Relaxed surfaces of PbTeZr6 (Pm-3)

Miller indices refer to the conventional cell with roughly a = 5.7 Å. A slab's termination, or an adsorbate's site, needn't be the most stable one. Unless it was free, the lattice is the bulk crystal's, which may come from another functional.

A (111) slab (8 Pb, 8 Te and 48 Zr atoms), relaxed in r2SCAN+rVV10:
64
Lattice="7.9458 0 0 0 13.7626 0 0 0 27.9755" pbc="T T F"
Te 0.008 13.756 7.78
Zr 4.703 0.615 8.401
Zr 2.161 2.485 8.387
Zr 5.059 3.694 8.432
Zr 0.68 7.542 8.43
Zr 6.17 9.419 8.434
Zr 1.081 10.664 8.397
Pb 0.007 4.576 9.024
Pb 3.966 11.484 9.066
Zr 2.052 0.056 9.969
Zr 6.865 1.747 9.966
Zr 3.001 5.048 9.99
Zr 6.038 6.95 9.975
Zr 2.881 8.644 9.981
Zr 6.961 11.96 9.963
Te 3.972 2.283 10.767
Te -0.001 9.188 10.766
Zr 1.063 2.856 11.443
Zr 5.894 4.556 11.425
Zr 0.994 6.396 11.402
Zr 5.023 9.697 11.433
Zr 1.932 11.424 11.454
Zr 4.958 13.25 11.471
Pb 7.944 0.001 12.337
Pb 3.974 6.882 12.363
Zr 6.961 7.516 13.142
Zr 1.922 9.146 13.147
Zr 2.986 0.65 13.166
Zr 5.898 2.27 13.159
Zr 3.042 3.978 13.151
Zr 6.999 10.848 13.156
Te 0.006 4.584 13.986
Te 3.967 11.472 13.99
Zr 6.02 0.024 14.816
Zr 0.987 1.644 14.809
Zr 4.92 5.208 14.82
Zr 2.051 6.91 14.828
Zr 4.958 8.54 14.834
Zr 0.931 12.078 14.824
Pb 3.975 2.293 15.638
Pb 7.945 9.174 15.612
Zr 6.961 2.806 16.504
Zr 2.041 4.632 16.522
Zr 6.896 6.359 16.542
Zr 2.91 13.2 16.533
Zr 2.979 9.66 16.573
Zr 6.025 11.5 16.55
Te 0 0.011 17.208
Te 3.973 6.869 17.21
Zr 5.053 0.547 18.009
Zr 1.921 2.238 18.007
Zr 4.958 4.096 18.012
Zr 1.092 7.413 17.994
Zr 5.881 9.106 18
Zr 0.972 11.008 17.986
Pb 0.007 4.573 18.91
Pb 3.966 11.48 18.951
Zr 5.749 6.637 19.541
Zr 3.293 8.514 19.546
Zr 6.86 12.363 19.543
Zr 7.216 1.679 19.574
Zr 2.892 5.392 19.579
Zr 1.812 13.571 19.588
Te 3.964 2.3 20.195

A (111) slab (4 Pb, 4 Te and 24 Zr atoms), relaxed in r2SCAN+rVV10 with the first 12 atoms held:
32
Lattice="7.9458 0 0 3.9729 6.8813 0 0 0 27.1688" pbc="T T F"
Zr 2.974 0.576 11.551
Zr 5.959 2.288 11.551
Zr 2.985 4.017 11.551
Pb 0 0 12.366
Zr 8.934 2.864 13.181
Zr 5.959 4.594 13.181
Zr 8.944 6.305 13.181
Te 3.973 2.294 13.988
Zr 6.958 1.723 14.794
Zr 10.92 5.164 14.794
Zr 5.959 6.875 14.794
Pb 7.946 4.588 15.61
Te 0 0 7.809
Zr 6.862 3.123 8.443
Zr 9.756 4.381 8.443
Zr 7.22 6.258 8.443
Pb 3.973 2.294 9.113
Zr 8.917 1.801 9.993
Zr 5.047 5.139 9.993
Zr 9.873 6.822 9.993
Te 7.946 4.588 10.823
Zr 5.023 0.544 16.533
Zr 1.933 2.259 16.533
Zr 4.963 4.078 16.533
Te 0 0 17.151
Zr 6.969 2.769 17.983
Zr 10.009 4.651 17.983
Zr 6.859 6.343 17.983
Pb 3.973 2.294 18.949
Zr 6.176 0.231 19.507
Zr 1.085 1.417 19.507
Zr 4.658 5.233 19.507

A (100) slab (6 Pb, 6 Te and 36 Zr atoms), relaxed in r2SCAN+rVV10:
48
Lattice="5.6185 0 0 0 11.2371 0 0 0 31.8556" pbc="T T F"
Te 2.809 2.694 7.642
Zr 1.392 11.176 7.776
Zr 4.227 11.176 7.776
Zr 0 2.554 8.707
Zr 0 8.678 8.825
Pb 0 5.579 10.073
Zr 2.809 4.2 10.33
Zr 2.809 9.77 10.259
Zr 2.809 1.401 10.369
Zr 2.809 7.012 10.375
Pb 0 0.002 10.482
Zr 0 2.873 11.628
Zr 0 8.312 11.616
Zr 1.397 5.634 13.024
Zr 4.222 5.634 13.024
Te 2.809 2.829 13.135
Te 2.809 8.45 13.115
Zr 1.394 0.033 13.21
Zr 4.224 0.033 13.21
Zr 0 2.812 14.52
Zr 0 8.546 14.516
Pb 0 5.68 15.831
Zr 2.809 4.266 15.922
Zr 2.809 7.067 15.898
Zr 2.809 9.885 15.934
Pb 0 0.061 16.024
Zr 2.809 1.449 15.957
Zr 0 2.928 17.339
Zr 0 8.43 17.336
Zr 1.394 5.651 18.646
Zr 4.224 5.651 18.646
Te 2.809 2.832 18.74
Te 2.809 8.448 18.721
Zr 1.397 0.015 18.832
Zr 4.222 0.015 18.832
Zr 0 2.693 20.24
Zr 0 8.492 20.227
Pb 0 5.62 21.374
Zr 2.809 1.394 21.48
Zr 2.809 7.02 21.487
Zr 2.809 9.819 21.526
Zr 2.809 4.152 21.596
Pb 0 11.198 21.783
Zr 0 3.059 23.031
Zr 0 8.172 23.149
Zr 1.392 5.557 24.08
Zr 4.227 5.557 24.08
Te 2.809 8.313 24.214

A (211) slab (5 Pb, 5 Te and 30 Zr atoms), relaxed in r2SCAN+rVV10:
40
Lattice="7.9458 0 0 0 9.7316 0 0 0 25.328" pbc="T T F"
Zr 1.192 2.684 7.706
Zr 6.805 7.519 7.737
Pb 3.94 6.353 7.976
Zr 6.144 3.857 8.077
Zr 1.778 8.669 8.08
Te 4.06 1.57 8.199
Zr 7.157 0.81 8.674
Zr 0.895 5.706 8.753
Zr 2.987 4.027 9.836
Zr 5.007 8.875 9.819
Zr 5.991 5.664 10.248
Zr 1.982 0.769 10.28
Pb 0.033 3.233 10.446
Te 7.927 8.109 10.444
Zr 2.922 7.32 10.826
Zr 5.024 2.44 10.94
Zr 6.947 0.802 12.075
Zr 0.992 5.696 12.091
Pb 3.973 0 12.664
Zr 2.046 2.441 12.669
Te 3.973 4.866 12.664
Zr 5.899 7.29 12.659
Zr 6.954 4.036 13.237
Zr 0.999 8.929 13.253
Zr 2.922 7.291 14.388
Zr 5.024 2.411 14.501
Te 0.018 1.623 14.884
Pb 7.913 6.499 14.882
Zr 5.963 8.963 15.048
Zr 1.955 4.067 15.08
Zr 2.939 0.857 15.508
Zr 4.958 5.705 15.492
Zr 7.051 4.025 16.575
Zr 0.789 8.921 16.654
Te 3.886 8.161 17.129
Zr 6.168 1.063 17.248
Zr 1.802 5.875 17.251
Pb 4.005 3.378 17.352
Zr 1.141 2.213 17.591
Zr 6.754 7.048 17.622

A (110) slab (3 Pb, 3 Te and 18 Zr atoms), relaxed in r2SCAN+rVV10 with the first 8 atoms held:
24
Lattice="5.6185 0 0 0 7.9458 0 0 0 25.9307" pbc="T T F"
Pb 0 0 11.473
Te 2.809 3.973 11.473
Zr 2.809 0.988 12.461
Zr 0 2.974 12.471
Zr 1.397 5.959 13.459
Zr 4.221 5.959 13.459
Zr 0 0.998 14.447
Zr 2.809 2.985 14.458
Pb 0 4.062 7.586
Te 2.809 7.803 7.704
Zr 2.809 4.803 8.464
Zr 0 7.08 8.459
Zr 1.396 1.993 9.459
Zr 4.223 1.993 9.459
Zr 0 5.04 10.488
Zr 2.809 6.862 10.523
Te 2.809 -0.001 15.369
Pb 0 3.994 15.397
Zr 2.809 5.022 16.54
Zr 0 6.942 16.578
Zr 1.398 1.96 17.336
Zr 4.22 1.96 17.336
Zr 0 4.678 18.304
Zr 2.809 7.26 18.255

A (201) slab (10 Pb, 10 Te and 60 Zr atoms), relaxed in r2SCAN+rVV10 with the first 30 atoms held:
80
Lattice="11.2371 0 0 0 12.5634 0 0 0 27.5634" pbc="T T F"
Te 2.809 6.282 11.894
Te 8.428 6.282 11.894
Zr 2.809 1.263 12.525
Zr 8.428 1.263 12.525
Zr 0 11.939 13.144
Zr 5.619 11.939 13.144
Pb 0 2.513 13.15
Pb 5.619 2.513 13.15
Zr 0 5.65 13.157
Zr 5.619 5.65 13.157
Zr 1.397 8.794 13.15
Zr 4.221 8.794 13.15
Zr 7.016 8.794 13.15
Zr 9.84 8.794 13.15
Zr 2.809 3.762 13.775
Zr 8.428 3.762 13.775
Te 2.809 11.307 14.407
Te 8.428 11.307 14.407
Zr 2.809 6.288 15.038
Zr 8.428 6.288 15.038
Zr 1.397 1.256 15.663
Zr 4.221 1.256 15.663
Zr 7.016 1.256 15.663
Zr 9.84 1.256 15.663
Zr 0 4.401 15.656
Zr 5.619 4.401 15.656
Pb 0 7.538 15.663
Pb 5.619 7.538 15.663
Zr 0 10.676 15.67
Zr 5.619 10.676 15.67
Zr 2.809 3.592 7.655
Pb 0.057 5.039 7.95
Pb 5.562 5.039 7.95
Zr 5.624 8.407 8.111
Zr 11.232 8.407 8.111
Zr 0.137 1.952 8.2
Zr 5.482 1.952 8.2
Zr 1.332 11.342 8.299
Zr 4.287 11.342 8.299
Zr 6.956 11.285 8.28
Zr 9.899 11.285 8.28
Zr 8.428 5.957 8.831
Zr 2.809 6.214 8.82
Te 2.809 1.247 9.544
Te 8.428 1.233 9.471
Zr 8.428 8.77 9.78
Zr 2.809 8.784 9.906
Zr 5.684 6.867 10.479
Zr 11.171 6.867 10.479
Zr 5.629 0.605 10.607
Zr 11.227 0.605 10.607
Zr 1.383 3.737 10.561
Zr 4.235 3.737 10.561
Zr 7.011 3.783 10.609
Zr 9.845 3.783 10.609
Pb 5.63 10.001 10.702
Pb 11.225 10.001 10.702
Zr 2.809 11.277 11.26
Zr 8.428 11.293 11.266
Zr 8.428 8.846 16.203
Zr 2.809 8.828 16.266
Te 2.809 3.761 16.746
Te 8.428 3.75 16.764
Zr 2.809 11.324 17.523
Zr 8.428 11.329 17.466
Zr 6.972 6.181 18.048
Zr 9.884 6.181 18.048
Zr 1.385 6.232 18.089
Zr 4.233 6.232 18.089
Zr 5.837 3.119 18.273
Zr 11.019 3.119 18.273
Zr 0.015 9.197 18.261
Zr 5.603 9.197 18.261
Pb 0.02 12.502 18.298
Pb 5.598 12.502 18.298
Zr 2.809 1.386 18.497
Zr 8.428 1.414 18.615
Te 2.809 8.714 19.247
Te 8.428 8.699 19.195
Zr 8.428 4.062 19.683

A (221) slab (12 Pb, 12 Te and 72 Zr atoms), relaxed in r2SCAN+rVV10:
96
Lattice="12.5634 0 0 -5.0254 15.0761 0 0 0 26.247" pbc="T T F"
Pb 5.088 1.723 7.624
Zr 2.006 1.431 7.68
Zr -0.462 8.894 7.733
Zr -1.465 6.057 8.185
Zr -3.98 13.606 8.16
Zr 11.614 0.878 8.477
Zr 3.787 4.526 8.538
Zr 9.139 8.424 8.459
Zr 1.229 12.204 8.549
Te 3.82 13.776 8.632
Te 6.324 6.193 8.654
Zr 1.235 6.768 9.034
Zr -1.272 14.299 8.993
Pb 10.049 3.388 9.309
Pb 7.53 10.915 9.269
Zr 7.012 3.209 9.407
Zr 0.713 3.318 9.427
Zr -1.751 10.837 9.38
Zr 4.451 10.645 9.459
Zr 3.811 7.502 9.888
Zr 1.298 15.067 9.891
Zr 1.291 9.873 10.189
Zr 3.733 2.363 10.321
Zr 8.858 6.17 10.307
Zr 6.357 13.681 10.292
Te 1.294 0.442 10.388
Te -1.222 7.981 10.413
Zr 8.82 0.897 10.806
Zr 6.289 8.437 10.785
Zr -0.615 5.103 11.135
Zr -3.145 12.63 11.106
Zr 3.142 12.436 11.229
Zr 5.645 4.938 11.281
Pb 2.525 5.043 11.312
Pb 0.01 12.559 11.295
Zr 11.317 1.67 11.632
Zr 8.807 9.224 11.621
Zr 8.752 3.968 12.124
Zr 6.224 11.459 12.079
Zr 3.778 0.211 12.185
Te 6.272 2.074 12.239
Zr 1.262 7.757 12.195
Te 3.751 9.601 12.276
Zr 1.26 2.515 12.643
Zr -1.25 10.051 12.648
Zr -1.909 6.719 13.134
Zr 4.409 6.685 13.136
Pb 7.53 6.722 13.135
Zr 1.909 14.22 13.113
Pb 5.033 14.217 13.112
Zr -4.409 14.254 13.111
Zr 3.765 3.348 13.604
Zr 1.25 10.889 13.599
Te -1.247 3.789 14.008
Te -3.751 11.338 13.97
Zr 8.837 1.895 14.123
Zr 1.247 5.651 14.062
Zr -1.262 13.183 14.052
Zr 6.339 9.48 14.168
Zr 6.271 4.193 14.615
Zr 3.756 11.715 14.625
Pb 2.5 0.82 14.935
Zr 11.944 0.925 14.966
Pb -0.01 8.38 14.952
Zr 9.421 8.503 15.018
Zr 5.641 0.759 15.112
Zr 3.145 8.31 15.141
Zr 8.769 4.966 15.441
Zr 6.274 12.502 15.462
Te 1.222 12.958 15.834
Zr 1.292 3.5 15.926
Te 3.731 5.421 15.859
Zr 3.706 14.769 15.94
Zr 6.206 7.258 15.955
Zr -1.291 11.066 16.058
Zr -1.298 5.872 16.356
Zr -3.811 13.437 16.359
Zr 4.312 2.545 16.82
Zr 10.576 2.654 16.84
Zr 8.113 10.294 16.788
Pb 7.539 2.475 16.938
Zr 1.751 10.102 16.867
Pb 5.033 10.025 16.978
Zr -1.235 14.171 17.213
Zr 1.272 6.64 17.254
Te 8.744 7.163 17.615
Te 6.239 14.746 17.593
Zr 1.239 1.337 17.709
Zr -1.229 8.735 17.698
Zr 5.975 4.985 17.77
Zr 3.424 12.516 17.788
Zr 3.98 7.333 18.087
Zr 1.465 14.882 18.062
Zr 0.462 12.045 18.513
Pb -0.062 4.14 18.623
Zr 3.019 4.432 18.567

A (210) slab (5 Pb, 5 Te and 30 Zr atoms), relaxed in r2SCAN+rVV10 with the first 16 atoms held:
40
Lattice="5.6185 0 0 0 12.5634 0 0 0 26.9386" pbc="T T F"
Pb 0 2.513 11.276
Zr 0 7.545 11.901
Zr 1.397 0 12.532
Zr 4.221 0 12.532
Zr 2.809 3.138 12.525
Te 2.809 6.282 12.532
Zr 2.809 9.426 12.539
Zr 0 5.019 13.163
Pb 0 10.051 13.788
Zr 0 2.519 14.413
Te 2.809 1.256 15.045
Zr 1.397 7.538 15.045
Zr 4.221 7.538 15.045
Zr 2.809 10.676 15.038
Zr 2.809 4.401 15.051
Zr 0 12.557 15.676
Zr 2.809 0.372 7.519
Te 2.809 3.752 7.553
Zr 2.809 6.746 7.651
Zr 1.467 10.108 7.777
Zr 4.152 10.108 7.777
Zr 0 2.856 8.238
Pb 0 7.506 8.682
Zr 0 0.065 9.173
Zr 2.809 1.904 9.933
Zr 1.406 5.036 10.04
Zr 4.213 5.036 10.04
Zr 2.809 8.244 9.962
Te 2.809 11.399 10.116
Zr 0 10.112 10.675
Pb 0 5.027 16.197
Zr 0 10.054 16.913
Zr 1.42 2.569 17.51
Zr 4.199 2.569 17.51
Te 2.809 8.806 17.469
Zr 2.809 12.141 17.62
Zr 2.809 5.673 17.765
Zr 0 7.353 18.079
Pb 0 0.047 18.756
Zr 0 4.765 19.13

A (321) slab (7 Pb, 7 Te and 42 Zr atoms), relaxed in r2SCAN+rVV10 with the first 20 atoms held:
56
Lattice="9.7316 0 0 3.2439 12.1374 0 0 0 25.5113" pbc="T T F"
Zr 2.429 4.553 10.873
Zr 10.547 7.592 10.877
Zr 8.916 5.413 11.631
Zr 7.303 8.452 11.635
Zr 2.429 1.305 12.009
Zr 4.059 7.365 12.001
Te 4.866 10.404 12.005
Pb 9.732 10.404 12.005
Zr 8.916 0.218 12.374
Zr 7.303 3.257 12.378
Zr 5.672 1.078 13.133
Zr 4.059 4.117 13.137
Zr 0.815 3.03 13.503
Te 1.622 6.069 13.506
Pb 6.488 6.069 13.506
Zr 12.16 9.108 13.51
Zr 8.916 8.021 13.876
Zr 7.303 11.059 13.88
Zr 5.672 8.881 14.635
Zr 4.059 11.92 14.639
Zr 9.154 1.973 7.698
Te 11.233 11.29 7.681
Zr 5.456 1.28 7.994
Zr 4.296 4.195 8.164
Zr 10.395 4.809 8.634
Zr 2.463 2.06 8.778
Zr 7.309 3.701 8.999
Pb 3.183 6.947 8.958
Te 8.072 6.876 9.102
Zr 9.095 9.77 9.099
Zr 5.488 8.978 9.438
Zr 4.075 11.906 9.365
Zr 7.222 0.691 10.123
Zr 12.174 9.749 10.168
Zr 7.312 11.673 10.379
Zr 5.676 5.599 10.53
Te 4.856 2.596 10.621
Pb 9.722 2.579 10.586
Pb 3.246 1.747 14.913
Te 8.103 1.743 14.91
Zr 8.861 4.786 15.012
Zr 10.54 10.879 14.979
Zr 4.061 6.754 15.351
Zr 5.697 3.714 15.481
Zr 2.454 4.564 16.068
Zr 10.691 7.507 16.178
Te 8.168 9.553 16.388
Zr 5.645 0.647 16.52
Zr 7.253 6.597 16.462
Pb 3.302 9.526 16.555
Zr 0.783 2.27 16.743
Zr 5.851 11.663 16.885
Zr 8.684 0.129 17.348
Zr 7.55 3.029 17.547
Zr 3.779 2.371 17.784
Pb 9.766 5.175 17.925

A (312) slab (7 Pb, 7 Te and 42 Zr atoms), relaxed in r2SCAN+rVV10 with the first 18 atoms held:
56
Lattice="9.7316 0 0 -3.2439 12.1374 0 0 0 25.1379" pbc="T T F"
Zr 5.672 8.025 10.885
Zr -2.429 11.055 10.889
Zr 2.429 7.151 11.627
Zr 4.059 10.181 11.631
Zr 0.815 2.172 12.005
Pb 0 5.202 12.009
Te 4.866 5.202 12.009
Zr -0.815 8.232 12.013
Zr 5.672 0.222 12.386
Zr 7.303 3.252 12.39
Zr 4.059 2.378 13.133
Zr -0.815 11.486 13.129
Zr 8.916 0.429 13.514
Zr 7.303 6.507 13.506
Te 1.622 9.537 13.51
Pb 6.488 9.537 13.51
Zr 2.429 4.557 13.888
Zr 4.059 7.587 13.892
Pb 6.33 4.413 7.5
Zr 7.461 1.503 7.721
Te 1.61 4.248 7.724
Zr 5.803 7.519 7.811
Zr 3.874 2.195 7.903
Zr -0.592 11.354 8.061
Zr 5.616 10.759 8.576
Zr 0.812 1.362 8.716
Pb 3.185 8.661 8.889
Zr 4.035 5.702 9.079
Zr 2.496 11.806 9.064
Te -1.617 8.684 9.175
Zr 0.634 6.624 9.31
Zr -0.901 3.655 9.372
Zr 5.644 2.76 10.054
Zr 7.295 5.866 10.15
Zr 0.854 9.961 10.497
Pb 3.244 0.851 10.558
Te 8.113 0.862 10.589
Zr 2.478 3.889 10.553
Zr 0.852 6.736 14.62
Zr -0.822 3.67 14.685
Pb 6.462 1.699 14.896
Te 1.626 1.756 14.884
Zr 5.64 4.694 14.954
Zr 4.047 10.773 15.134
Zr -0.849 8.945 15.333
Zr 0.921 11.783 15.502
Zr 5.777 8.112 16.127
Zr -2.463 11.061 16.064
Te -1.611 6.095 16.381
Zr 2.222 8.888 16.379
Zr 4.07 2.738 16.526
Pb 3.384 5.994 16.595
Zr 8.904 1.301 16.723
Zr 0.943 4.161 16.726
Zr 7.007 3.356 17.348
Zr 6.094 0.425 17.53

A (312) slab (14 Pb, 14 Te and 84 Zr atoms), relaxed in r2SCAN+rVV10:
112
Lattice="12.5634 0 0 5.0254 18.8032 0 0 0 26.2582" pbc="T T F"
Zr 11.138 16.74 7.642
Zr 8.593 18.388 7.831
Zr 6.07 0.867 8.442
Zr 3.865 3.364 8.391
Pb 2.623 6.188 8.51
Pb 5.102 15.585 8.623
Zr 8.45 15.421 8.67
Te 1.203 1.359 8.812
Zr 12.116 5.804 8.791
Zr 5.669 5.866 8.788
Te 3.726 10.794 8.805
Zr 14.579 15.281 8.801
Zr 13.72 9.176 9.018
Zr 16.205 18.459 9.034
Zr 8.759 1.834 9.143
Zr 11.171 11.124 9.188
Zr 9.059 5.312 9.661
Zr 11.442 14.72 9.666
Zr 13.729 12.3 9.806
Zr 11.22 2.856 9.879
Pb 7.57 8.142 9.911
Zr 10.787 8.002 10.131
Zr 4.498 8.07 10.149
Zr 13.208 17.445 10.053
Zr 6.946 17.416 10.235
Te 6.277 3.333 10.309
Te 8.839 12.838 10.282
Pb 10.051 17.449 10.298
Zr 6.267 11.162 10.386
Zr 3.77 1.512 10.464
Zr 1.27 3.941 10.493
Zr 3.757 13.341 10.522
Zr 13.802 7.259 11.113
Zr 3.815 4.866 11.172
Zr 16.286 16.633 11.232
Zr 6.259 14.317 11.267
Zr 6.893 0.688 11.637
Zr 3.137 10.041 11.641
Zr 9.432 10.08 11.569
Zr 0.546 0.628 11.671
Pb 10.001 0.632 11.714
Te 11.35 5.398 11.67
Pb 12.572 10.091 11.683
Te 13.832 14.82 11.701
Zr 6.358 5.928 11.918
Zr 8.879 3.553 11.962
Zr 11.366 12.942 11.969
Zr 8.77 15.303 12.041
Zr 8.84 6.877 12.593
Zr 6.296 9.282 12.615
Zr 11.337 16.275 12.792
Zr 8.741 18.634 12.792
Pb 2.513 2.686 13.129
Zr 11.935 2.685 13.071
Te 3.803 7.389 13.076
Pb 5.025 12.088 13.129
Zr 8.138 12.054 13.14
Zr 14.477 12.122 13.118
Zr 5.654 2.687 13.188
Te 6.248 16.787 13.182
Zr 13.873 5.541 13.466
Zr 11.277 7.901 13.466
Zr 16.318 14.894 13.643
Zr 13.774 17.298 13.665
Zr 13.845 8.872 14.217
Zr 8.71 1.82 14.296
Zr 11.248 11.233 14.289
Zr 16.256 18.247 14.34
Pb 7.587 4.741 14.544
Zr 4.479 4.744 14.587
Zr 10.696 4.684 14.621
Te 8.782 9.356 14.557
Zr 6.914 14.135 14.617
Pb 10.043 14.084 14.576
Te 11.264 18.778 14.588
Zr 13.182 14.095 14.689
Zr 6.328 7.543 15.026
Zr 3.792 9.859 14.991
Zr 1.211 0.506 15.086
Zr 8.812 16.917 15.145
Zr 6.294 10.835 15.736
Zr 3.756 1.431 15.765
Zr 1.255 3.86 15.794
Te 11.311 2.039 15.949
Zr 3.784 13.014 15.872
Pb 12.564 6.727 15.96
Zr 3.105 6.76 16.023
Te 13.775 11.338 15.976
Zr 5.553 16.105 16.11
Zr 11.827 16.174 16.127
Zr 9.406 6.73 16.205
Pb 15.045 16.034 16.347
Zr 6.368 2.516 16.379
Zr 8.885 11.876 16.452
Zr 8.53 0.06 16.597
Zr 11.173 9.456 16.592
Zr 8.83 3.538 17.116
Zr 11.443 13.051 17.07
Zr 6.409 5.716 17.224
Zr 8.895 14.999 17.24
Te 3.823 4.013 17.446
Zr 8.036 8.894 17.457
Te 6.325 13.381 17.453
Zr 16.945 18.31 17.47
Zr 10.498 18.372 17.467
Pb 4.949 8.591 17.635
Zr 14.165 8.755 17.589
Pb 7.427 17.987 17.748
Zr 11.519 4.505 17.817
Zr 1.161 2.008 17.867
Zr 14.021 5.788 18.427
Zr 11.476 7.436 18.616

A (321) slab (14 Pb, 14 Te and 84 Zr atoms), relaxed in r2SCAN+rVV10:
112
Lattice="9.7316 0 0 -3.2439 24.2749 0 0 0 26.274" pbc="T T F"
Zr 5.279 22.036 7.7
Zr 7.531 0.684 7.861
Zr 3.988 1.621 8.393
Pb 6.403 3.513 8.544
Zr 2.509 22.838 8.477
Zr 0.689 0.089 8.669
Te 1.526 3.291 8.732
Pb -0.007 15.676 8.696
Zr 2.644 6.186 8.79
Zr 3.955 12.235 8.843
Te 4.737 15.677 8.809
Zr 5.894 18.483 8.818
Zr 8.702 5.596 9.032
Zr 2.286 17.715 9.096
Zr 7.556 8.509 9.184
Zr 0.834 20.55 9.241
Zr 3.976 9.254 9.642
Zr -2.589 21.398 9.785
Zr 5.755 6.326 9.86
Pb 6.527 11.286 9.983
Zr -0.753 18.4 9.957
Zr 0.851 8.046 10.057
Zr 2.418 14.27 10.108
Zr 4.035 20.311 10.061
Pb -0.044 23.392 10.127
Zr 8.877 2.066 10.18
Te 1.571 11.258 10.193
Te 4.845 23.358 10.297
Zr 5.685 1.043 10.424
Zr -0.996 13.385 10.441
Zr 4.027 4.104 10.544
Zr 7.257 16.279 10.554
Zr 0.799 5.003 11.165
Zr 2.418 1.889 11.26
Zr 5.683 14.04 11.259
Zr 4.031 17.188 11.311
Zr 7.342 4.023 11.521
Zr -0.818 9.93 11.568
Zr 0.845 16.054 11.642
Pb 3.265 6.917 11.662
Te 8.15 6.962 11.663
Zr 2.391 22.1 11.685
Te 1.626 19.088 11.764
Pb 6.455 19.081 11.758
Zr 5.707 8.877 11.854
Zr 4.047 11.903 11.887
Zr -0.793 20.998 12.008
Zr -2.464 24.038 11.99
Zr 2.462 9.721 12.664
Zr 0.756 12.839 12.696
Zr 7.273 0.697 12.778
Zr 5.653 21.874 12.83
Zr 7.316 11.752 13
Pb 0 2.601 13.137
Te 4.866 2.601 13.137
Zr 5.749 5.64 13.126
Te -1.622 14.738 13.137
Pb 3.244 14.738 13.137
Zr 0.738 23.837 13.148
Zr -0.829 17.724 13.274
Zr 0.834 7.603 13.444
Zr 2.458 4.505 13.496
Zr 5.732 16.638 13.578
Zr 4.025 19.756 13.61
Zr 8.952 5.438 14.284
Zr 7.281 8.479 14.266
Zr 2.441 17.574 14.387
Zr 0.781 20.6 14.42
Pb 0.032 10.396 14.516
Te 4.862 10.389 14.51
Zr 4.097 7.377 14.589
Zr 5.642 13.423 14.632
Te -1.663 22.514 14.611
Pb 3.223 22.56 14.612
Zr -2.425 19.546 14.706
Zr 2.39 1.179 14.753
Zr 7.314 3.312 15.014
Zr 2.457 12.289 14.963
Zr 0.805 15.437 15.015
Zr 8.933 0.199 15.109
Zr 5.704 1.098 15.73
Zr -0.769 13.198 15.72
Zr 4.046 4.159 15.85
Zr 7.484 16.092 15.833
Te 1.642 6.118 15.977
Zr 0.855 3.136 16.094
Pb 6.532 6.085 16.147
Te 4.917 18.218 16.081
Zr 2.452 9.165 16.213
Zr 4.07 15.207 16.166
Zr 5.637 21.431 16.217
Zr 7.24 11.076 16.317
Pb -0.039 18.191 16.291
Zr 0.732 23.15 16.414
Zr -0.655 8.079 16.489
Zr 2.511 20.223 16.632
Zr 5.654 8.927 17.033
Zr -1.069 20.968 17.09
Zr 4.202 11.761 17.178
Zr -2.214 23.88 17.242
Zr 2.533 17.241 17.431
Te 8.206 1.911 17.542
Zr 0.594 10.994 17.456
Te 1.75 13.799 17.465
Zr 3.844 23.291 17.484
Zr 9.042 5.113 17.605
Pb 6.495 13.801 17.578
Pb 3.328 1.688 17.73
Zr 3.979 6.639 17.797
Zr 5.743 3.58 17.881
Zr 2.2 4.518 18.413
Zr 1.208 7.44 18.574
